Relaxed structures from a DFT study of gaseous SiI(NMe2)3; name: tris(dimethylamino)iodosilane

They can include metastable forms and fragments. An ion may have rearranged or come apart. Learned potentials proposed many of the starting structures.

The neutral form of SiI(NMe2)3 (6 C, 18 H, 1 I, 3 N and 1 Si atoms, singlet), relaxed in ωB97X-D3(BJ):
29
pbc="F F F"
Si 0.237 0.363 -0.182
I 1.479 2.299 -1.138
C 0.227 1.693 2.213
N -0.517 0.914 1.239
C -1.955 0.973 1.411
H 1.308 1.601 2.037
H 0.016 1.341 3.239
H -0.028 2.768 2.158
H -2.34 2.008 1.317
H -2.453 0.348 0.658
H -2.243 0.599 2.41
C -1.714 0.828 -2.06
N -0.882 -0.133 -1.36
C -0.953 -1.478 -1.895
H -2.777 0.526 -2.029
H -1.416 0.927 -3.121
H -1.628 1.823 -1.6
H -0.314 -2.154 -1.31
H -1.989 -1.865 -1.853
H -0.626 -1.515 -2.952
C 1.679 -1.352 1.471
N 1.38 -0.853 0.143
C 2.36 -1.221 -0.863
H 1.751 -2.455 1.464
H 2.641 -0.957 1.853
H 0.883 -1.067 2.171
H 2.067 -0.83 -1.849
H 3.362 -0.813 -0.629
H 2.446 -2.32 -0.942

The cation of SiI(NMe2)3 (6 C, 18 H, 1 I, 3 N and 1 Si atoms, charge +1, doublet), relaxed in ωB97X-D3(BJ):
29
pbc="F F F"
Si 0.334 -0.203 0.713
I 0.723 -1.199 2.846
C 2.799 0.319 -0.302
N 1.522 0.852 0.175
C 1.631 2.183 0.776
H 2.673 -0.7 -0.697
H 3.547 0.28 0.508
H 3.195 0.954 -1.111
H 1.968 2.911 0.021
H 0.657 2.517 1.163
H 2.351 2.189 1.613
C 0.042 -1.075 -1.91
N -0.002 -1.421 -0.496
C -0.695 -2.664 -0.204
H 0.56 -1.877 -2.462
H 0.577 -0.131 -2.062
H -0.98 -0.991 -2.32
H -1.741 -2.616 -0.556
H -0.678 -2.876 0.872
H -0.197 -3.491 -0.736
C -1.562 1.478 -0.428
N -1.24 0.553 0.65
C -2.396 0.049 1.373
H -2.23 0.998 -1.165
H -0.649 1.82 -0.93
H -2.094 2.349 -0.01
H -3.077 -0.487 0.688
H -2.951 0.898 1.806
H -2.087 -0.621 2.184

The anion of SiI(NMe2)3 (6 C, 18 H, 1 I, 3 N and 1 Si atoms, charge -1, doublet), relaxed in ωB97X-D3(BJ):
29
pbc="F F F"
Si 0.217 0.346 -0.63
I -0.603 3.007 -2.343
C 0.775 2.254 1.25
N -0.164 1.227 0.839
C -1.536 1.615 1.099
H 1.803 1.954 0.99
H 0.731 2.409 2.347
H 0.574 3.223 0.752
H -1.814 2.55 0.574
H -2.222 0.825 0.761
H -1.693 1.764 2.187
C -1.351 -1.873 -0.03
N -1.095 -0.772 -0.926
C -2.168 -0.517 -1.859
H -1.576 -2.804 -0.591
H -2.216 -1.684 0.643
H -0.471 -2.065 0.601
H -1.914 0.34 -2.498
H -2.359 -1.401 -2.502
H -3.123 -0.274 -1.344
C 1.982 -0.925 1.238
N 1.615 -0.591 -0.114
C 2.421 -1.251 -1.11
H 1.929 -2.021 1.426
H 3.022 -0.612 1.477
H 1.301 -0.426 1.943
H 2.112 -0.926 -2.116
H 3.5 -1.014 -0.996
H 2.322 -2.358 -1.066
